Relaxed crystal structures

HgZn2S3 (Cmc21), relaxed in HSE06+D3:
{"group": "Cmc2_1", "cell": {"a": 11.67, "b": 6.744, "c": 6.381}, "sites": [["Hg", "4a", 0, 0.1759, 0], ["Zn", "8b", 0.1698, 0.3359, 0.5002], ["S", "4a", 0, 0.1866, 0.6038], ["S", "8b", 0.178, 0.345, 0.1359]]}

HgHSF (P21/m), relaxed in HSE06+D3:
{"group": "P2_1/m", "cell": {"a": 3.957, "b": 6.852, "c": 5.677, "beta": 101.99}, "sites": [["Hg", "2a", 0, 0, 0], ["H", "2e", 0.1926, 0.25, 0.514], ["S", "2e", 0.8123, 0.25, 0.2217], ["F", "2e", 0.3504, 0.25, 0.6678]]}

Hg2(SH)SCl (P21/m), relaxed in HSE06+D3:
{"group": "P2_1/m", "cell": {"a": 4.128, "b": 4.157, "c": 15.899, "beta": 90.91}, "sites": [["Cl", "2e", 0.2543, 0.75, 0.0606], ["Hg", "2e", 0.7609, 0.75, 0.1516], ["S", "2e", 0.7624, 0.25, 0.2406], ["Hg", "2e", 0.2662, 0.25, 0.3331], ["S", "2e", 0.2667, 0.75, 0.4256], ["H", "2e", 0.5865, 0.75, 0.4424]]}

HgZn(SH)SCl (P21/m), relaxed in HSE06+D3:
{"group": "P2_1/m", "cell": {"a": 3.887, "b": 3.919, "c": 16.364, "beta": 92.24}, "sites": [["Cl", "2e", 0.2613, 0.75, 0.0696], ["Zn", "2e", 0.7732, 0.75, 0.1459], ["S", "2e", 0.7928, 0.25, 0.2228], ["Hg", "2e", 0.3178, 0.25, 0.3207], ["S", "2e", 0.2716, 0.75, 0.4177], ["H", "2e", 0.6022, 0.75, 0.4452]]}

HgCd(SH)SCl (P21/m), relaxed in HSE06+D3:
{"group": "P2_1/m", "cell": {"a": 4.158, "b": 4.136, "c": 15.674, "beta": 90.91}, "sites": [["Cl", "2e", 0.2537, 0.75, 0.0596], ["Cd", "2e", 0.759, 0.75, 0.146], ["S", "2e", 0.762, 0.25, 0.2371], ["Hg", "2e", 0.2652, 0.25, 0.3299], ["S", "2e", 0.2671, 0.75, 0.4246], ["H", "2e", 0.5851, 0.75, 0.4409]]}

HgZn2(SH)S2Cl (P21/m), relaxed in HSE06+D3:
{"group": "P2_1/m", "cell": {"a": 3.855, "b": 3.882, "c": 21.84, "beta": 91.51}, "sites": [["Cl", "2e", 0.2581, 0.75, 0.0529], ["Zn", "2e", 0.7667, 0.75, 0.1109], ["S", "2e", 0.7754, 0.25, 0.1692], ["Hg", "2e", 0.2863, 0.25, 0.2431], ["S", "2e", 0.298, 0.75, 0.3162], ["Zn", "2e", 0.8076, 0.75, 0.3758], ["S", "2e", 0.7848, 0.25, 0.436], ["H", "2e", 0.113, 0.25, 0.4585]]}

HgCdZn(SH)S2Cl (P21/m), relaxed in HSE06+D3:
{"group": "P2_1/m", "cell": {"a": 3.963, "b": 3.983, "c": 22.03, "beta": 91.48}, "sites": [["Cl", "2e", 0.2572, 0.75, 0.0499], ["Cd", "2e", 0.7668, 0.75, 0.1167], ["S", "2e", 0.7764, 0.25, 0.1855], ["Zn", "2e", 0.2843, 0.25, 0.2426], ["S", "2e", 0.2966, 0.75, 0.2989], ["Hg", "2e", 0.8127, 0.75, 0.3698], ["S", "2e", 0.775, 0.25, 0.4405], ["H", "2e", 0.1003, 0.25, 0.4594]]}

MgHg(SH)SCl (P21/m), relaxed in HSE06+D3:
{"group": "P2_1/m", "cell": {"a": 4.352, "b": 4.048, "c": 13.805, "beta": 88.39}, "sites": [["Cl", "2e", 0.2454, 0.75, 0.0521], ["Mg", "2e", 0.7396, 0.75, 0.122], ["S", "2e", 0.7193, 0.25, 0.2193], ["Hg", "2e", 0.1901, 0.25, 0.3181], ["S", "2e", 0.2631, 0.75, 0.4264], ["H", "2e", 0.5699, 0.75, 0.4146]]}

HgCdZn(SH)S2Cl (P-1), relaxed in HSE06+D3:
{"group": "P-1", "cell": {"a": 5.652, "b": 5.675, "c": 21.679, "alpha": 89.13, "beta": 90.87, "gamma": 89.69}, "sites": [["Cl", "2i", 0.5166, 0.2531, 0.0495], ["Cl", "2i", -0.0106, 0.7411, 0.0495], ["Cd", "2i", 0.756, -0.008, 0.1187], ["Cd", "2i", 0.2564, 0.493, 0.1143], ["S", "2i", 0.4912, 0.7501, 0.1854], ["S", "2i", 0.0299, 0.2264, 0.1851], ["Zn", "2i", 0.2637, -0.015, 0.2491], ["Hg", "2i", 0.765, 0.484, 0.2487], ["S", "2i", 0.5149, 0.2046, 0.3122], ["S", "2i", 0.021, 0.757, 0.312], ["Zn", "2i", 0.7715, -0.0238, 0.3732], ["Hg", "2i", 0.2767, 0.4803, 0.3788], ["S", "2i", 0.5433, 0.7461, 0.4407], ["S", "2i", 0.9845, 0.2294, 0.4384], ["H", "2i", 0.707, 0.5827, 0.4568], ["H", "2i", 0.1442, 0.0715, 0.4601]]}

HgCdZn(SH)S2Cl (P3m1), relaxed in HSE06+D3:
{"group": "P3m1", "cell": {"a": 3.977, "c": 11.992}, "sites": [["Cl", "1a", 0, 0, 0], ["Cd", "1b", "1/3", "2/3", 0.1428], ["S", "1c", "2/3", "1/3", 0.2331], ["Hg", "1c", "2/3", "1/3", 0.4344], ["S", "1a", 0, 0, 0.5273], ["Zn", "1a", 0, 0, 0.7155], ["S", "1b", "1/3", "2/3", 0.7693], ["H", "1b", "1/3", "2/3", 0.8816]]}

HgCdZn(SH)S2Cl (Pm), relaxed in HSE06+D3:
{"group": "Pm", "cell": {"a": 3.937, "b": 3.99, "c": 11.081, "beta": 91.74}, "sites": [["Cl", "1a", 0.25, 0, 0], ["Cd", "1a", 0.7621, 0, 0.1376], ["S", "1b", 0.7713, 0.5, 0.2714], ["Zn", "1b", 0.2804, 0.5, 0.3885], ["S", "1a", 0.3009, 0, 0.4978], ["Hg", "1a", 0.8298, 0, 0.6433], ["S", "1b", 0.7493, 0.5, 0.7782], ["H", "1b", 0.0625, 0.5, 0.8299]]}
